Relaxed structures: I4/mmm MoSi2(001) on Pnma PrScO3(001)

9 cells of MoSi2(001) on 2 of PrScO3(001), with [1-30] along [110]; the film is strained by +3.5% and −2.1% in the plane and +0.2% along its normal. The learned potential PET-MAD placed the film on the substrate, for up to three pairs of terminations. DFT then relaxed up to 6 Å on each side of the interface, with the rest of the substrate held and the rest of the film rigid, and the same atoms of each slab alone.

The interface (27 Mo, 84 O, 28 Pr, 28 Sc and 54 Si atoms), relaxed in r2SCAN+rVV10:
221
Lattice="5.8046 8.0379 0 -5.8046 8.0379 0 0 0 44.8" pbc="T T F"
O 2.036 3.899 7.17
O -3.767 8.162 7.172
O 2.038 8.162 7.172
O 2.036 11.936 7.17
O 0.098 6.031 7.605
O 0.098 14.069 7.605
Pr -3.011 6.033 7.896
Pr 2.793 6.033 7.896
Pr -2.725 10.054 7.996
Pr 3.079 10.054 7.996
Sc 0.213 4.066 8.066
Sc -5.591 7.996 8.067
Sc 0.214 7.996 8.067
Sc 0.213 12.104 8.066
O -0.255 2.012 8.194
O -0.255 10.05 8.194
O -1.672 4.41 9.176
O -1.669 7.643 9.178
O 4.135 7.643 9.178
O -1.672 12.448 9.176
O 1.125 4.326 9.812
O -4.678 7.727 9.81
O 1.126 7.727 9.81
O 1.125 12.364 9.812
O -3.115 10.049 10.29
O 2.69 10.049 10.29
Pr -0.29 6.028 10.75
Pr -0.29 14.066 10.75
Sc -2.877 4.026 10.848
Sc -2.877 8.033 10.848
Sc 2.928 8.033 10.848
Sc -2.877 12.064 10.848
Pr 0.275 2.011 10.899
Pr 0.275 10.049 10.899
O -2.7 6.03 11.403
O 3.104 6.03 11.403
O -1.175 3.569 11.998
O -1.174 8.488 11.998
O 4.631 8.488 11.998
O -1.175 11.607 11.998
O 1.736 3.577 12.546
O -4.069 8.48 12.546
O 1.736 8.48 12.546
O 1.736 11.615 12.546
O 0.213 6.028 13.084
O 0.213 14.066 13.084
Pr -2.59 10.047 13.589
Pr 3.215 10.047 13.589
Sc 0 0 13.667
Sc 0 4.019 13.667
Pr -3.215 6.028 13.746
Pr 2.59 6.028 13.746
Sc 0 8.038 13.667
Sc 0 12.057 13.667
O -0.213 2.01 14.251
O -0.213 10.047 14.251
O -1.736 4.461 14.788
O -1.736 7.596 14.788
O 4.069 7.596 14.788
O -1.736 12.499 14.788
O 1.166 4.461 15.351
O -4.638 7.596 15.351
O 1.167 7.596 15.351
O 1.166 12.499 15.351
O -3.115 10.047 15.888
O 2.689 10.047 15.888
Pr -0.313 6.028 16.393
Pr -0.313 14.066 16.393
Sc -2.902 4.019 16.471
Sc 2.902 4.019 16.471
Sc -2.902 8.038 16.471
Sc 2.902 8.038 16.471
Pr 0.312 2.01 16.55
Pr 0.312 10.047 16.55
O -2.689 6.028 17.055
O 3.115 6.028 17.055
O -1.167 3.577 17.592
O -1.167 8.48 17.592
O 4.638 8.48 17.592
O -1.167 11.615 17.592
O 1.736 3.577 18.155
O -4.069 8.48 18.155
O 1.736 8.48 18.155
O 1.736 11.615 18.155
O 0.213 6.028 18.692
O 0.213 14.066 18.692
Pr -2.59 10.047 19.197
Pr 3.215 10.047 19.197
Sc 0 0 19.276
Sc 0 4.019 19.276
Sc 0 8.038 19.276
Sc 0 12.057 19.276
Pr -3.215 6.028 19.354
Pr 2.59 6.028 19.354
O -0.213 2.01 19.859
O -0.213 10.047 19.859
O -1.736 4.461 20.397
O -1.736 7.596 20.397
O 4.069 7.596 20.397
O -1.736 12.499 20.397
O 1.185 4.477 20.923
O 1.175 7.595 20.935
O 1.172 12.496 20.925
O -4.645 7.628 20.965
O 2.713 10.009 21.499
O -3.123 10.064 21.516
Pr -0.333 6.032 21.946
Pr -0.301 14.082 21.966
Sc 2.864 4.028 22.059
Sc 2.901 8.004 22.09
Sc -2.927 8.079 22.088
Pr 0.296 10.026 22.13
Sc 2.904 12.035 22.087
Pr 0.248 1.992 22.206
O -2.712 6.048 22.563
O 3.111 5.995 22.661
O 4.651 8.377 23.241
O -1.191 8.493 23.238
O -1.249 3.48 23.298
O -1.214 11.562 23.333
O 1.632 11.518 23.589
O 1.547 3.655 23.71
O 1.599 8.398 23.69
O -4.131 8.573 23.832
O 0.47 14.064 24.211
O -0.133 6.054 24.263
Sc 0.132 12.143 24.787
Pr -2.915 6.278 24.906
Sc -0.025 8.047 24.851
Pr 3.036 9.979 24.852
Pr -2.753 10.254 24.877
Pr 2.37 5.846 24.968
Sc -0.085 15.901 24.957
Sc -0.169 3.997 25.065
O -0.398 1.837 25.659
O -2.175 4.162 25.732
O 3.541 7.727 25.718
O 0.477 10.189 25.661
O -1.817 8.267 25.813
O -1.531 12.712 25.813
Si 1.777 3.594 27.258
Si 0.196 5.913 27.341
Si -4.433 6.971 27.322
Si -0.454 1.688 27.391
Si -2.375 4.154 27.422
Si 3.01 7.74 27.363
Si 0.713 10.381 27.361
Si -1.227 13.076 27.449
Si -1.776 8.491 27.499
Mo 3.036 9.967 28.587
Mo 1.102 12.661 28.561
Mo 2.426 5.563 28.702
Mo -2.151 6.374 28.718
Mo 5.067 7.33 28.716
Mo 0.493 8.194 28.651
Mo -4.027 9.17 28.652
Mo -1.505 10.833 28.722
Mo -0.207 3.75 28.76
Si 2.066 3.32 29.929
Si 0.133 5.991 29.928
Si -4.335 6.877 29.909
Si 2.756 7.767 29.943
Si 0.764 10.444 29.922
Si -0.49 1.517 29.968
Si -2.475 4.147 29.964
Si -1.744 8.61 29.986
Si -1.136 13.12 29.958
Si 1.103 12.671 31.248
Si -0.171 3.75 31.285
Si 2.403 5.528 31.267
Si -2.109 6.404 31.265
Si 4.995 7.309 31.265
Si 0.481 8.206 31.252
Si -4.042 9.108 31.264
Si 3.044 9.984 31.257
Si -1.472 10.883 31.258
Mo -0.498 1.508 32.565
Mo 2.082 3.294 32.565
Mo -2.433 4.187 32.565
Mo 0.147 5.973 32.565
Mo -4.367 6.866 32.565
Mo 2.727 7.759 32.565
Mo -1.788 8.652 32.565
Mo 0.792 10.439 32.565
Mo -1.143 13.118 32.565
Si -0.176 3.74 33.836
Si 2.403 5.526 33.836
Si -2.111 6.419 33.836
Si 4.983 7.312 33.836
Si 0.469 8.205 33.836
Si -4.046 9.098 33.836
Si 3.048 9.991 33.836
Si -1.466 10.884 33.836
Si 1.113 12.67 33.836
Si -0.497 1.506 35.138
Si 2.083 3.292 35.138
Si -2.432 4.186 35.138
Si 0.148 5.972 35.138
Si -4.367 6.865 35.138
Si 2.728 7.758 35.138
Si -1.787 8.651 35.138
Si 0.793 10.437 35.138
Si -1.142 13.116 35.138
Mo -0.176 3.739 36.39
Mo 2.404 5.525 36.39
Mo -2.111 6.418 36.39
Mo 4.984 7.311 36.39
Mo 0.469 8.204 36.39
Mo -4.045 9.098 36.39
Mo 3.049 9.991 36.39
Mo -1.466 10.884 36.39
Mo 1.114 12.67 36.39
Si -0.496 1.505 37.626
Si 2.084 3.291 37.626
Si -2.431 4.185 37.626
Si 0.149 5.971 37.626
Si -4.366 6.864 37.626
Si 2.729 7.757 37.626
Si -1.786 8.65 37.626
Si 0.794 10.436 37.626
Si -1.141 13.115 37.626

The strained slab of I4/mmm MoSi2(001) alone (27 Mo and 54 Si atoms), relaxed in r2SCAN+rVV10:
81
Lattice="5.8046 8.0379 0 -5.8046 8.0379 0 0 0 24" pbc="T T F"
Si -0.515 1.504 6.939
Si 2.064 3.29 6.94
Si -2.45 4.183 6.939
Si 0.129 5.969 6.94
Si -4.385 6.862 6.94
Si 2.709 7.755 6.94
Si -1.805 8.648 6.94
Si 0.774 10.434 6.94
Si -1.161 13.114 6.94
Mo -0.193 3.736 8.126
Mo 2.387 5.522 8.126
Mo -2.128 6.415 8.126
Mo 4.966 7.309 8.126
Mo 0.452 8.202 8.126
Mo -4.063 9.095 8.126
Mo 3.031 9.988 8.126
Mo -1.483 10.881 8.126
Mo 1.097 12.667 8.126
Si -0.516 1.503 9.413
Si 2.064 3.29 9.413
Si -2.45 4.183 9.413
Si 0.129 5.969 9.413
Si -4.385 6.862 9.413
Si 2.709 7.755 9.413
Si -1.806 8.648 9.413
Si 0.774 10.434 9.413
Si -1.161 13.114 9.413
Si -0.194 3.735 10.706
Si 2.385 5.522 10.706
Si -2.129 6.415 10.706
Si 4.965 7.308 10.706
Si 0.45 8.201 10.706
Si -4.064 9.094 10.706
Si 3.03 9.987 10.706
Si -1.484 10.88 10.706
Si 1.095 12.666 10.706
Mo -0.517 1.503 12.003
Mo 2.063 3.289 12.003
Mo -2.452 4.182 12.003
Mo 0.128 5.968 12.003
Mo -4.387 6.861 12.003
Mo 2.708 7.754 12.003
Mo -1.807 8.647 12.003
Mo 0.773 10.434 12.003
Mo -1.162 13.113 12.003
Si -0.196 3.735 13.274
Si 2.384 5.521 13.274
Si -2.13 6.414 13.274
Si 4.964 7.307 13.274
Si 0.449 8.2 13.274
Si -4.065 9.093 13.274
Si 3.029 9.986 13.274
Si -1.485 10.879 13.274
Si 1.094 12.665 13.274
Si -0.516 1.501 14.575
Si 2.064 3.287 14.575
Si -2.451 4.181 14.575
Si 0.129 5.967 14.575
Si -4.386 6.86 14.575
Si 2.709 7.753 14.575
Si -1.806 8.646 14.575
Si 0.774 10.432 14.575
Si -1.161 13.111 14.575
Mo -0.195 3.734 15.828
Mo 2.385 5.52 15.828
Mo -2.13 6.413 15.828
Mo 4.965 7.306 15.828
Mo 0.45 8.199 15.828
Mo -4.065 9.093 15.828
Mo 3.03 9.986 15.828
Mo -1.485 10.879 15.828
Mo 1.095 12.665 15.828
Si -0.515 1.5 17.064
Si 2.064 3.286 17.064
Si -2.45 4.18 17.064
Si 0.13 5.966 17.064
Si -4.385 6.859 17.064
Si 2.709 7.752 17.064
Si -1.805 8.645 17.064
Si 0.775 10.431 17.064
Si -1.16 13.11 17.064
